Relaxed structures: P63/mmc PtSn(10-11) on P4/mbm Ta3B2(100)

3 cells of PtSn(10-11) on 4 of Ta3B2(100), with [01-1-1] along [01-2]; the film is strained by +0.4% and −0.4% in the plane and +0.2% along its normal. The learned potential PET-MAD placed the film on the substrate, for up to three pairs of terminations. DFT then relaxed up to 6 Å on each side of the interface, with the rest of the substrate held and the rest of the film rigid, and the same atoms of each slab alone.

The interface (32 B, 24 Pt, 24 Sn and 48 Ta atoms), relaxed in r2SCAN+rVV10:
128
Lattice="6.5604 6.1691 0 -6.5604 6.1691 0 0 0 36" pbc="T T F"
B -0.003 2.486 6.539
B -3.283 8.655 6.539
B -0.003 8.655 6.539
B 3.277 8.655 6.539
Ta -1.643 4.102 6.739
Ta 1.637 4.103 6.739
Ta -1.643 10.272 6.739
Ta 1.637 10.272 6.739
Ta -4.922 7.24 7.502
Ta -1.642 7.24 7.502
Ta 1.638 7.24 7.502
Ta 4.918 7.24 7.502
B -3.282 5.458 8.013
B -0.002 5.458 8.013
B 3.278 5.458 8.013
B -0.002 11.627 8.013
Ta -3.28 3.09 8.711
Ta 0 3.09 8.711
Ta 3.28 3.09 8.711
Ta 0 9.259 8.711
B -0.002 0.67 9.285
B -3.282 6.839 9.285
B -0.002 6.839 9.285
B 3.278 6.839 9.285
Ta -4.921 5.093 9.769
Ta -1.641 5.093 9.769
Ta 1.639 5.093 9.769
Ta 4.92 5.093 9.769
Ta -1.641 1.975 10.647
Ta 1.639 1.975 10.647
Ta -1.641 8.144 10.647
Ta 1.639 8.144 10.647
B -3.28 3.758 11.092
B 0 3.758 11.092
B 3.28 3.758 11.092
B 0 9.927 11.092
Ta 0 0 11.744
Ta -3.28 6.169 11.744
Ta 0 6.169 11.744
Ta 3.28 6.169 11.744
B 0 2.415 12.414
B -3.28 8.584 12.414
B 0 8.584 12.414
B 3.28 8.584 12.414
Ta -1.643 4.177 12.841
Ta 1.648 4.176 12.836
Ta -1.636 10.34 12.835
Ta 1.637 10.344 12.843
Ta -1.641 7.246 13.743
Ta -4.917 7.27 13.726
Ta 1.638 7.265 13.727
Ta 4.919 7.276 13.709
B 3.286 5.497 14.141
B 0.001 11.665 14.141
B -3.285 5.493 14.168
B 0.001 5.491 14.162
Ta 0.013 3.065 14.822
Ta 3.26 9.236 14.844
Ta -3.251 9.23 14.856
Ta -0.012 9.223 14.858
B 0.001 0.711 15.522
B -3.275 6.826 15.548
B -0.009 6.81 15.53
B 3.284 6.877 15.521
Ta -4.945 5.128 15.895
Ta -1.649 5.061 15.948
Ta 1.679 5.116 15.866
Ta 4.933 5.165 15.865
Ta -1.644 2.031 16.767
Ta 1.662 1.961 16.779
Ta -1.641 8.067 16.813
Ta 1.6 8.092 16.795
B 0.082 3.816 17.046
B -3.376 3.823 17.114
B 3.371 3.858 17.103
B -0.04 9.997 17.078
Ta -0.008 0.094 17.95
Ta 3.303 6.27 17.934
Ta -0.056 5.977 18.039
Ta -3.249 6.043 18.117
Pt 1.744 4.066 18.554
Pt 1.486 10.171 18.635
Pt -1.583 10.263 18.577
Pt -5.027 7.593 19.628
Pt 5.074 7.391 19.878
Sn -2.456 8.204 20.007
Sn -2.908 3.492 20.09
Sn 0.932 7.753 20.065
Pt -1.373 5.793 20.291
Sn 3.252 5.351 20.566
Sn 0.168 3.519 20.674
Sn 0.236 11.489 20.715
Pt -3.79 5.57 21.74
Pt 2.897 7.654 21.889
Pt 2.826 3.239 21.999
Sn -1.262 1.379 23.022
Sn -1.365 5.534 23.051
Sn -1.336 9.568 23.092
Pt 0.474 7.588 23.234
Pt 0.456 11.588 23.34
Pt 0.444 3.483 23.356
Sn 2.338 9.667 23.525
Sn 2.251 5.518 23.58
Sn -4.349 7.448 23.624
Pt -1.823 3.431 24.815
Pt 4.737 5.488 24.815
Pt -1.823 7.544 24.815
Sn 0.615 3.432 26.071
Sn 0.615 7.544 26.071
Sn 0.615 11.657 26.071
Pt 2.423 5.487 26.282
Pt -4.138 7.544 26.282
Pt 2.423 9.6 26.282
Sn -2.309 5.489 26.547
Sn 4.252 7.545 26.547
Sn -2.309 9.602 26.547
Pt 0.181 1.372 27.864
Pt 0.181 5.485 27.864
Pt 0.181 9.598 27.864
Sn 2.602 5.485 29.057
Sn -3.958 7.541 29.057
Sn 2.602 9.598 29.057
Pt -2.305 5.482 29.179
Pt 4.255 7.539 29.179
Pt -2.305 9.595 29.179
Sn -0.518 3.43 29.515
Sn -0.518 7.543 29.515
Sn -0.518 11.655 29.515

The strained slab of P63/mmc PtSn(10-11) alone (24 Pt and 24 Sn atoms), relaxed in r2SCAN+rVV10:
48
Lattice="6.5604 6.1691 0 -6.5604 6.1691 0 0 0 24" pbc="T T F"
Pt 1.002 1.351 6.869
Pt 1.003 5.463 6.869
Pt 1.003 9.576 6.869
Sn -3.137 3.406 7.685
Sn 3.423 5.462 7.684
Sn -3.137 7.519 7.685
Pt -1.439 5.463 8.061
Pt 5.122 7.519 8.062
Pt -1.439 9.575 8.062
Sn 0.344 3.407 8.294
Sn 0.344 7.519 8.294
Sn 0.344 11.632 8.294
Pt 2.819 3.405 9.537
Pt -3.741 5.462 9.537
Pt 2.819 7.518 9.537
Sn -1.308 1.348 10.753
Sn -1.307 5.461 10.753
Sn -1.308 9.573 10.753
Pt 0.494 3.405 10.994
Pt 0.494 7.517 10.994
Pt 0.494 11.63 10.994
Sn 2.306 5.462 11.23
Sn -4.254 7.518 11.23
Sn 2.306 9.574 11.23
Pt -1.808 3.403 12.48
Pt 4.753 5.46 12.48
Pt -1.808 7.516 12.48
Sn 0.63 3.403 13.736
Sn 0.63 7.516 13.736
Sn 0.63 11.629 13.736
Pt 2.438 5.459 13.947
Pt -4.122 7.515 13.947
Pt 2.438 9.572 13.947
Sn -2.293 5.46 14.212
Sn 4.267 7.517 14.212
Sn -2.293 9.573 14.212
Pt 0.197 1.344 15.529
Pt 0.197 5.457 15.529
Pt 0.197 9.569 15.529
Sn 2.618 5.457 16.722
Sn -3.943 7.513 16.722
Sn 2.618 9.569 16.722
Pt -2.29 5.454 16.844
Pt 4.271 7.51 16.844
Pt -2.29 9.567 16.844
Sn -0.503 3.402 17.18
Sn -0.503 7.514 17.18
Sn -0.503 11.627 17.18

The interface (32 B, 24 Pt, 24 Sn and 48 Ta atoms), relaxed in r2SCAN+rVV10:
128
Lattice="6.5604 6.1691 0 -6.5604 6.1691 0 0 0 36" pbc="T T F"
Ta -4.922 7.081 6.559
Ta -1.642 7.081 6.559
Ta 1.638 7.081 6.559
Ta 4.919 7.081 6.559
B -3.281 5.575 7.032
B -0.001 5.575 7.032
B 3.279 5.575 7.032
B -0.001 11.744 7.032
Ta -3.281 3.094 7.347
Ta -0.001 3.094 7.347
Ta 3.279 3.094 7.347
Ta -0.001 9.263 7.347
B -0.003 0.746 8.227
B -3.283 6.915 8.227
B -0.003 6.915 8.227
B 3.278 6.915 8.227
Ta -4.92 5.08 8.624
Ta -1.64 5.08 8.624
Ta 1.64 5.08 8.624
Ta 4.92 5.08 8.624
Ta -1.64 2.004 9.463
Ta 1.64 2.004 9.463
Ta -1.64 8.173 9.463
Ta 1.64 8.174 9.463
B -3.281 3.754 9.897
B -0.001 3.754 9.897
B 3.279 3.754 9.897
B -0.001 9.923 9.897
Ta 0 0.01 10.586
Ta -3.28 6.179 10.586
Ta 0 6.179 10.586
Ta 3.28 6.179 10.586
B 0 2.416 11.229
B -3.28 8.585 11.229
B 0 8.585 11.229
B 3.28 8.585 11.229
Ta -1.64 4.179 11.663
Ta 1.64 4.179 11.663
Ta -1.64 10.348 11.663
Ta 1.64 10.348 11.663
Ta -4.92 7.263 12.559
Ta -1.64 7.263 12.559
Ta 1.64 7.263 12.559
Ta 4.92 7.263 12.559
B -3.279 5.496 13.002
B 0.004 5.499 12.998
B 3.281 5.501 12.997
B -0.004 11.667 12.998
Ta 0.003 3.088 13.643
Ta 3.278 3.09 13.644
Ta -0.002 9.256 13.635
Ta -3.275 3.09 13.657
B -0.002 0.654 14.339
B -3.278 6.817 14.34
B 0.007 6.824 14.333
B 3.287 6.832 14.347
Ta -4.92 5.079 14.762
Ta -1.627 5.081 14.766
Ta 1.656 5.091 14.751
Ta 4.902 5.091 14.753
Ta -1.625 1.974 15.643
Ta 1.651 1.972 15.598
Ta -1.65 8.135 15.592
Ta 1.651 8.141 15.612
B 0.027 3.796 16.01
B 3.276 3.791 16.046
B -0.039 9.97 15.976
B -3.271 3.807 16.065
Ta 0.056 6.166 16.796
Ta 6.523 6.188 16.811
Ta -3.258 6.156 16.858
Ta 3.293 6.209 16.895
B 0.008 8.657 17.193
B 0.027 2.507 17.265
B -3.273 8.61 17.334
B 3.286 8.661 17.316
Ta 1.664 4.108 17.729
Ta -1.647 10.242 17.735
Ta 1.573 10.222 17.689
Ta -1.596 4.044 17.782
Pt -4.988 7.539 18.446
Pt -1.409 7.536 18.457
Sn 1.429 6.96 19.423
Pt -0.247 11.756 19.434
Pt 3.177 8.986 19.558
Pt 3.555 5.258 19.873
Sn -4.384 5.169 20.311
Sn 1.874 3.234 20.439
Sn -1.111 5.263 20.383
Pt -2.972 7.331 20.576
Sn 5.075 7.529 20.646
Sn -1.162 9.372 20.594
Pt 1.084 1.081 21.772
Pt 1.263 5.409 21.79
Pt 1.296 9.262 21.771
Sn 3.707 5.264 22.89
Sn -2.916 3.165 23.011
Pt -1.116 5.183 23.217
Sn -2.907 7.283 23.152
Pt -1.111 1.147 23.339
Pt -1.088 9.369 23.302
Sn 0.724 3.207 23.501
Sn 0.713 11.38 23.503
Sn 0.664 7.301 23.555
Pt 3.154 3.176 24.768
Pt -3.406 5.232 24.768
Pt 3.154 7.288 24.768
Sn -0.968 1.119 26.024
Sn -0.968 5.232 26.024
Sn -0.968 9.345 26.024
Pt 0.84 3.175 26.236
Pt 0.84 7.288 26.236
Pt 0.84 11.401 26.236
Sn 2.669 5.233 26.5
Sn -3.892 7.289 26.5
Sn 2.669 9.346 26.5
Pt -1.402 3.173 27.817
Pt 5.159 5.229 27.817
Pt -1.402 7.286 27.817
Sn 1.019 3.173 29.011
Sn -5.541 5.229 29.011
Sn 1.019 7.286 29.011
Pt 2.672 5.226 29.132
Pt -3.888 7.283 29.132
Pt 2.672 9.339 29.132
Sn -2.101 5.23 29.468
Sn 4.459 7.287 29.468
Sn -2.101 9.343 29.468

The interface (32 B, 24 Pt, 24 Sn and 48 Ta atoms), relaxed in r2SCAN+rVV10:
128
Lattice="6.5604 6.1691 0 -6.5604 6.1691 0 0 0 36" pbc="T T F"
Ta -0.001 0.153 6.524
Ta -3.281 6.322 6.524
Ta -0.001 6.322 6.524
Ta 3.279 6.322 6.524
B -0.003 2.331 7.367
B -3.283 8.5 7.367
B -0.003 8.501 7.367
B 3.278 8.5 7.367
Ta -1.643 4.154 7.572
Ta 1.638 4.154 7.572
Ta -1.643 10.323 7.572
Ta 1.638 10.323 7.572
Ta -4.921 7.214 8.494
Ta -1.641 7.214 8.494
Ta 1.639 7.214 8.494
Ta 4.92 7.214 8.494
B -3.281 5.463 8.841
B -0.001 5.463 8.841
B 3.279 5.463 8.841
B -0.001 11.632 8.841
Ta -3.28 3.098 9.561
Ta 0 3.098 9.561
Ta 3.28 3.098 9.561
Ta 0 9.267 9.561
B -0.001 0.662 10.25
B -3.281 6.831 10.25
B -0.001 6.831 10.25
B 3.279 6.831 10.25
Ta -4.921 5.074 10.653
Ta -1.641 5.074 10.653
Ta 1.639 5.074 10.653
Ta 4.919 5.074 10.653
Ta -1.641 1.991 11.558
Ta 1.639 1.992 11.558
Ta -1.641 8.161 11.558
Ta 1.639 8.161 11.558
B -3.28 3.754 11.972
B 0 3.754 11.972
B 3.28 3.754 11.972
B 0 9.924 11.972
Ta 0 0 12.642
Ta -3.28 6.169 12.642
Ta 0 6.169 12.642
Ta 3.28 6.169 12.642
B -0.003 2.416 13.304
B -3.28 8.591 13.315
B 0 8.585 13.302
B 3.277 8.592 13.325
Ta -1.64 4.181 13.75
Ta 1.641 4.186 13.744
Ta -1.643 10.362 13.751
Ta 1.64 10.361 13.752
Ta -1.634 7.243 14.624
Ta -4.929 7.265 14.627
Ta 1.641 7.254 14.638
Ta 4.914 7.26 14.643
B 0.011 5.505 15.045
B -3.274 5.491 15.09
B 3.269 5.509 15.121
B -0.012 11.692 15.061
Ta 0.001 3.059 15.712
Ta -0.005 9.249 15.692
Ta -3.292 3.096 15.79
Ta 3.285 3.101 15.756
B -3.271 6.855 16.343
B -0.013 0.71 16.383
B 0.004 6.855 16.351
B 3.264 6.911 16.406
Ta -4.982 5.136 16.798
Ta -1.544 5.073 16.807
Ta 1.57 5.108 16.846
Ta 4.948 5.151 16.841
Ta -1.6 8.104 17.637
Ta 1.648 1.955 17.684
Ta 1.553 8.123 17.708
Ta -1.628 1.998 17.759
B -0.063 9.881 17.917
B 0.021 3.671 17.974
B 3.284 3.781 18.031
B -3.342 3.782 18.063
Pt -3.16 6.035 18.634
Pt 3.211 6.08 18.75
Pt 1.284 10.556 19.439
Pt -3.205 8.594 19.772
Sn -1.118 4.717 19.88
Sn 5.686 6.201 19.895
Pt 0.406 2.448 20.015
Pt 0.745 6.732 20.111
Sn 2.846 8.488 20.344
Sn -0.651 8.959 20.303
Sn 2.215 4.577 20.719
Sn -4.518 6.548 20.854
Pt -1.709 6.79 21.708
Pt -1.648 2.771 21.843
Pt 4.834 4.623 21.889
Sn 0.731 2.593 23.014
Sn 0.688 6.711 22.987
Sn 0.704 10.783 23.075
Pt 2.518 8.741 23.244
Pt 2.508 4.683 23.374
Pt -3.998 6.696 23.391
Sn -2.209 4.703 23.542
Sn 4.37 6.76 23.487
Sn -2.246 8.746 23.569
Pt 0.231 0.529 24.798
Pt 0.231 4.642 24.798
Pt 0.231 8.754 24.798
Sn 2.67 4.642 26.054
Sn -3.891 6.698 26.054
Sn 2.669 8.755 26.054
Pt -2.083 4.641 26.265
Pt 4.477 6.697 26.265
Pt -2.083 8.754 26.265
Sn -0.254 2.586 26.53
Sn -0.254 6.699 26.53
Sn -0.254 10.812 26.53
Pt 2.236 2.583 27.847
Pt -4.325 4.639 27.847
Pt 2.236 6.695 27.847
Sn -1.904 4.639 29.04
Sn 4.657 6.695 29.04
Sn -1.904 8.751 29.04
Pt -0.251 2.58 29.162
Pt -0.251 6.692 29.162
Pt -0.251 10.805 29.162
Sn 1.536 4.64 29.498
Sn -5.024 6.696 29.498
Sn 1.536 8.753 29.498
